Relaxed structures: Fm-3m Pt(110) on Ia-3 Pr2O3(110)

8 cells of Pt(110) on 1 of Pr2O3(110), with [1-12] along [1-1-1]; the film is strained by +0.8% and +0.8% in the plane and −0.7% along its normal. The learned potential PET-MAD placed the film on the substrate, for up to three pairs of terminations. DFT then relaxed up to 6 Å on each side of the interface, with the rest of the substrate held and the rest of the film rigid, and the same atoms of each slab alone.

The interface (O60Pr40Pt72), relaxed in r2SCAN+rVV10:
172
Lattice="9.7133 0 0 -3.2378 9.1578 0 0 0 44.8" pbc="T T F"
Pr 1.831 5.555 6.902
O 5.508 0.887 6.978
O 5.801 8.458 7.002
Pr 4.645 3.156 7.136
O 4.161 5.484 7.077
Pr -1.797 7.779 7.127
O -0.451 5.91 7.198
Pr 7.79 1.261 7.321
O 2.131 3.393 7.303
O 6.869 3.48 7.408
Pr 4.704 6.978 8.729
O -0.818 9.1 8.674
O 2.193 6.778 8.821
O -0.578 2.375 8.969
Pr -1.568 4.563 8.965
Pr 1.596 9.155 9.032
O 7.086 6.776 9.052
O 7.221 0.102 9.306
Pr 1.749 2.193 9.286
O 4.24 2.357 9.281
O 7.031 3.436 10.899
O 4.31 5.918 10.891
Pr -1.449 7.882 10.862
O -0.545 5.603 11.002
Pr 8.248 1.405 11.059
Pr 1.805 5.985 11.072
O 0.868 0.888 11.219
O 2.204 3.648 11.151
O 0.865 8.288 11.209
Pr 4.689 3.571 11.28
Pr 7.9 4.716 12.84
O 4.124 9.149 12.762
O -2.462 7.107 12.86
O 4.013 1.982 12.98
Pr 1.619 2.289 13.078
Pr 4.857 6.868 13.078
O -0.775 2.597 13.176
O 2.462 6.63 13.295
Pr 1.813 9.021 13.315
O 5.59 4.588 13.393
Pr 8.288 1.008 14.823
O 2.352 3.703 14.895
O -0.886 5.446 14.911
O 1.046 0.933 14.993
Pr 4.663 3.16 15.06
Pr -1.813 7.739 15.06
O 0.531 8.165 15.128
O 5.945 1.162 15.226
O 5.43 7.848 15.21
Pr 1.425 5.861 15.298
O 5.7 4.51 16.728
O 8.667 2.242 16.826
Pr 1.425 2.427 16.805
O 2.707 7.003 16.945
Pr 4.857 0 17.043
Pr -1.619 4.579 17.043
O 3.769 2.155 17.141
Pr 5.051 6.731 17.281
O -2.192 6.916 17.261
O 0.775 4.648 17.359
Pr 5.051 3.297 18.788
O 1.046 1.309 18.876
O 0.531 7.996 18.86
O 5.945 0.993 18.958
Pr 8.288 1.419 19.026
Pr 1.813 5.998 19.026
O 5.43 8.225 19.094
O 7.361 3.712 19.176
O 4.124 5.455 19.192
Pr -1.813 8.15 19.264
O 0.876 4.59 20.704
Pr 4.65 0.142 20.776
O 4.021 2.541 20.791
O 7.258 6.568 20.932
Pr 1.621 2.307 20.984
Pr 4.855 6.864 21.025
O 2.456 7.185 21.127
O 8.944 2.04 21.228
Pr -1.422 4.442 21.253
O 2.347 0.026 21.37
Pr 1.807 5.609 22.807
O 5.532 0.85 22.859
O 4.262 5.512 22.923
O 5.582 8.217 22.873
Pr 4.675 3.189 23
O 2.165 3.292 23.095
O 7.035 3.571 23.088
Pr -1.818 7.744 23.056
Pr 7.855 1.228 23.219
O -0.543 5.723 23.183
O 2.205 6.798 24.824
Pr 4.688 6.925 24.797
O -0.89 9.129 24.807
O -0.629 2.303 24.879
O 4.162 2.297 25.044
Pr -1.579 4.556 24.959
O 7.022 6.643 24.96
Pr 1.564 9.129 24.986
Pr 1.733 2.222 25.101
O 3.948 9.126 25.078
Pt 2.285 6.71 26.944
Pt 8.89 2.204 27.01
Pt 7.16 6.767 27.023
Pt -0.899 9.002 26.987
Pt 4.079 2.24 27.101
Pt 0.771 4.473 27.053
Pt 5.609 4.498 27.052
Pt 3.99 9.102 27.103
Pt -0.098 6.729 28.247
Pt 4.738 6.756 28.241
Pt 1.599 2.192 28.287
Pt 6.461 2.233 28.294
Pt 3.177 4.487 28.266
Pt 8.042 4.482 28.267
Pt 1.542 9.037 28.262
Pt 6.409 9.057 28.276
Pt 2.339 6.756 29.624
Pt -0.872 9.039 29.631
Pt 3.998 2.182 29.695
Pt 8.859 2.181 29.66
Pt 7.203 6.76 29.66
Pt 3.972 9.053 29.684
Pt 0.739 4.455 29.76
Pt 5.603 4.488 29.756
Pt 3.167 4.48 31.042
Pt -0.072 6.776 31.03
Pt 4.776 6.781 31.036
Pt 1.551 9.042 31.043
Pt 6.415 9.045 31.039
Pt 1.564 2.157 31.058
Pt 6.419 2.168 31.052
Pt 8.029 4.473 31.054
Pt 3.982 2.182 32.45
Pt 8.839 2.182 32.45
Pt 0.745 4.472 32.45
Pt 5.601 4.472 32.45
Pt 2.363 6.761 32.45
Pt 7.22 6.761 32.45
Pt -0.874 9.051 32.45
Pt 3.982 9.051 32.45
Pt 1.555 2.184 33.8
Pt 6.412 2.184 33.8
Pt 3.174 4.473 33.8
Pt 8.031 4.473 33.8
Pt -0.063 6.763 33.8
Pt 4.793 6.763 33.8
Pt 1.555 9.052 33.8
Pt 6.412 9.052 33.8
Pt 3.986 2.184 35.166
Pt 8.843 2.184 35.166
Pt 0.748 4.474 35.166
Pt 5.605 4.474 35.166
Pt 2.367 6.763 35.166
Pt 7.224 6.763 35.166
Pt -0.871 9.053 35.166
Pt 3.986 9.053 35.166
Pt 1.562 2.182 36.67
Pt 6.418 2.182 36.67
Pt 3.181 4.471 36.67
Pt 8.037 4.471 36.67
Pt -0.057 6.761 36.67
Pt 4.799 6.761 36.67
Pt 1.562 9.05 36.67
Pt 6.418 9.05 36.67
Pt 3.992 2.183 37.818
Pt 8.849 2.183 37.818
Pt 0.755 4.473 37.818
Pt 5.611 4.473 37.818
Pt 2.373 6.762 37.818
Pt 7.23 6.762 37.818
Pt -0.864 9.052 37.818
Pt 3.992 9.052 37.818

The strained slab of Fm-3m Pt(110) alone (Pt72), relaxed in r2SCAN+rVV10:
72
Lattice="9.7133 0 0 -3.2378 9.1578 0 0 0 24" pbc="T T F"
Pt 3.982 2.179 6.669
Pt 8.839 2.179 6.669
Pt 0.745 4.469 6.669
Pt 5.601 4.469 6.669
Pt 2.363 6.758 6.669
Pt 7.22 6.758 6.669
Pt -0.875 9.048 6.669
Pt 3.982 9.047 6.669
Pt 1.552 2.179 7.774
Pt 6.409 2.178 7.774
Pt 3.171 4.468 7.774
Pt 8.028 4.468 7.774
Pt -0.067 6.757 7.774
Pt 4.79 6.757 7.774
Pt 1.552 9.047 7.774
Pt 6.409 9.047 7.774
Pt 3.975 2.174 9.32
Pt 8.832 2.174 9.32
Pt 0.737 4.464 9.32
Pt 5.594 4.464 9.32
Pt 2.356 6.753 9.32
Pt 7.213 6.753 9.32
Pt -0.882 9.043 9.32
Pt 3.975 9.043 9.32
Pt 1.545 2.174 10.603
Pt 6.402 2.174 10.603
Pt 3.164 4.463 10.603
Pt 8.021 4.463 10.603
Pt -0.073 6.753 10.603
Pt 4.783 6.753 10.603
Pt 1.546 9.042 10.603
Pt 6.402 9.042 10.603
Pt 3.974 2.174 12.008
Pt 8.83 2.174 12.008
Pt 0.736 4.464 12.008
Pt 5.593 4.464 12.008
Pt 2.355 6.753 12.008
Pt 7.212 6.753 12.008
Pt -0.883 9.043 12.008
Pt 3.974 9.043 12.008
Pt 1.547 2.175 13.358
Pt 6.404 2.175 13.358
Pt 3.166 4.465 13.358
Pt 8.023 4.465 13.358
Pt -0.072 6.754 13.358
Pt 4.785 6.754 13.358
Pt 1.547 9.044 13.358
Pt 6.404 9.044 13.358
Pt 3.977 2.176 14.724
Pt 8.834 2.176 14.724
Pt 0.74 4.466 14.724
Pt 5.596 4.466 14.724
Pt 2.358 6.755 14.724
Pt 7.215 6.755 14.724
Pt -0.879 9.045 14.724
Pt 3.977 9.045 14.724
Pt 1.553 2.174 16.228
Pt 6.41 2.174 16.228
Pt 3.172 4.463 16.228
Pt 8.029 4.463 16.228
Pt -0.066 6.753 16.228
Pt 4.791 6.753 16.228
Pt 1.553 9.042 16.228
Pt 6.41 9.042 16.228
Pt 3.984 2.175 17.375
Pt 8.841 2.175 17.375
Pt 0.746 4.465 17.375
Pt 5.603 4.465 17.375
Pt 2.365 6.754 17.375
Pt 7.222 6.754 17.375
Pt -0.873 9.043 17.375
Pt 3.984 9.043 17.375

The interface (O60Pr40Pt72), relaxed in r2SCAN+rVV10:
172
Lattice="9.7133 0 0 -3.2378 9.1578 0 0 0 44.8" pbc="T T F"
Pr 4.693 0.283 6.934
O 0.867 4.52 6.889
O 4.085 2.521 6.951
O 7.062 6.357 7.08
Pr 1.647 2.365 7.167
Pr 4.906 6.928 7.15
O 2.628 7.421 7.152
Pr -1.375 4.418 7.335
O -0.674 2.063 7.415
O 2.555 0.045 7.495
Pr 1.79 5.714 8.683
O 5.569 0.909 8.946
O 4.281 5.608 8.883
O 5.583 8.238 8.865
Pr -1.758 7.761 8.986
Pr 4.701 3.24 9.079
O 2.217 3.319 9.208
O 7.061 3.578 9.181
O -0.553 5.709 9.169
Pr 7.961 1.298 9.302
O 2.2 6.82 10.846
O -0.776 9.086 10.784
Pr 4.681 6.99 10.873
O -0.521 2.432 11.017
Pr 4.858 0.016 11.097
Pr -1.594 4.591 11.085
O 7.032 6.737 11.136
Pr 1.812 2.179 11.3
O 4.275 2.362 11.299
O 7.283 0.047 11.385
O 7.006 3.417 12.933
O 4.284 5.888 12.949
Pr -1.425 7.876 12.861
O -0.531 5.571 13.031
Pr 8.288 1.419 13.099
Pr 1.813 5.998 13.099
O 2.192 3.646 13.167
O 0.886 8.291 13.249
O 0.886 0.876 13.265
Pr 4.663 3.571 13.337
Pr 7.9 4.716 14.844
O 4.124 9.149 14.766
O -2.462 7.107 14.864
O 4.013 1.982 14.984
Pr 1.619 2.289 15.082
Pr 4.857 6.868 15.082
O -0.775 2.597 15.18
O 2.462 6.63 15.299
Pr 1.813 9.021 15.319
O 5.59 4.588 15.397
Pr 8.288 1.008 16.827
O 2.352 3.703 16.899
O -0.886 5.446 16.915
O 1.046 0.933 16.997
Pr 4.663 3.16 17.064
Pr -1.813 7.739 17.064
O 0.531 8.165 17.132
O 5.945 1.162 17.23
O 5.43 7.848 17.214
Pr 1.425 5.861 17.302
O 5.7 4.51 18.732
O 8.667 2.242 18.83
Pr 1.425 2.427 18.809
O 2.707 7.003 18.949
Pr 4.857 0 19.047
Pr -1.619 4.579 19.047
O 3.769 2.155 19.145
Pr 5.051 6.731 19.285
O -2.192 6.916 19.265
O 0.775 4.648 19.363
Pr 5.057 3.285 20.798
O 1.054 1.305 20.875
O 0.537 8.003 20.893
O 5.947 0.976 20.979
Pr 8.287 1.405 21.01
Pr 1.82 6.002 21.05
O 5.425 8.21 21.126
O 7.362 3.712 21.174
O 4.124 5.437 21.208
Pr -1.817 8.151 21.267
Pr 4.679 0.119 22.822
O 4.038 2.51 22.799
O 0.9 4.612 22.753
O 7.265 6.6 22.943
Pr 1.635 2.313 23.011
Pr 4.851 6.806 23.073
O 2.48 7.178 23.124
O 8.962 2.042 23.184
O 2.358 0.03 23.342
Pr -1.428 4.442 23.261
Pr 1.775 5.665 24.829
O 5.665 0.875 24.88
O 4.228 5.45 24.903
O 5.599 8.184 24.871
Pr 4.65 3.122 25.02
O 2.199 3.333 25.035
O 7.026 3.49 24.959
O -0.596 5.791 25.022
Pr -1.775 7.812 24.961
Pr 7.971 1.218 25.114
Pt 5.534 0.964 27.019
Pt 4.064 5.634 27.004
Pt 5.589 7.955 27
Pt 0.707 1.061 27.092
Pt 2.306 3.282 27.076
Pt 7.194 3.415 27.059
Pt -0.825 5.65 27.071
Pt 0.76 7.903 27.084
Pt 3.129 1.008 28.283
Pt 7.99 1.07 28.295
Pt -0.097 3.33 28.297
Pt 4.765 3.306 28.281
Pt 1.594 5.619 28.266
Pt 6.438 5.675 28.288
Pt -1.681 7.944 28.285
Pt 3.17 7.884 28.271
Pt 5.57 1.02 29.661
Pt 2.345 3.314 29.683
Pt 7.187 3.338 29.678
Pt -0.876 5.617 29.686
Pt 3.989 5.605 29.652
Pt 5.579 7.923 29.655
Pt 0.709 1.031 29.792
Pt 0.722 7.884 29.784
Pt 3.17 7.891 31.047
Pt 3.164 1.043 31.058
Pt 7.981 1.039 31.068
Pt -0.096 3.336 31.06
Pt 4.774 3.325 31.058
Pt 1.555 5.592 31.055
Pt 6.384 5.613 31.053
Pt -1.721 7.884 31.069
Pt 0.725 1.034 32.465
Pt 5.582 1.034 32.465
Pt 2.344 3.324 32.465
Pt 7.201 3.324 32.465
Pt -0.894 5.613 32.465
Pt 3.963 5.613 32.465
Pt 0.725 7.903 32.465
Pt 5.582 7.903 32.465
Pt 3.155 1.036 33.815
Pt 8.012 1.036 33.815
Pt -0.083 3.325 33.815
Pt 4.774 3.325 33.815
Pt 1.536 5.614 33.815
Pt 6.393 5.614 33.815
Pt -1.702 7.904 33.815
Pt 3.155 7.904 33.815
Pt 0.729 1.036 35.181
Pt 5.585 1.036 35.181
Pt 2.348 3.326 35.181
Pt 7.204 3.326 35.181
Pt -0.89 5.615 35.181
Pt 3.966 5.615 35.181
Pt 0.729 7.905 35.181
Pt 5.585 7.905 35.181
Pt 3.161 1.034 36.685
Pt 8.018 1.034 36.685
Pt -0.077 3.323 36.685
Pt 4.78 3.323 36.685
Pt 1.542 5.613 36.685
Pt 6.399 5.613 36.685
Pt -1.696 7.902 36.685
Pt 3.161 7.902 36.685
Pt 0.735 1.035 37.833
Pt 5.592 1.035 37.833
Pt 2.354 3.325 37.833
Pt 7.211 3.325 37.833
Pt -0.884 5.614 37.833
Pt 3.973 5.614 37.833
Pt 0.735 7.904 37.833
Pt 5.592 7.904 37.833
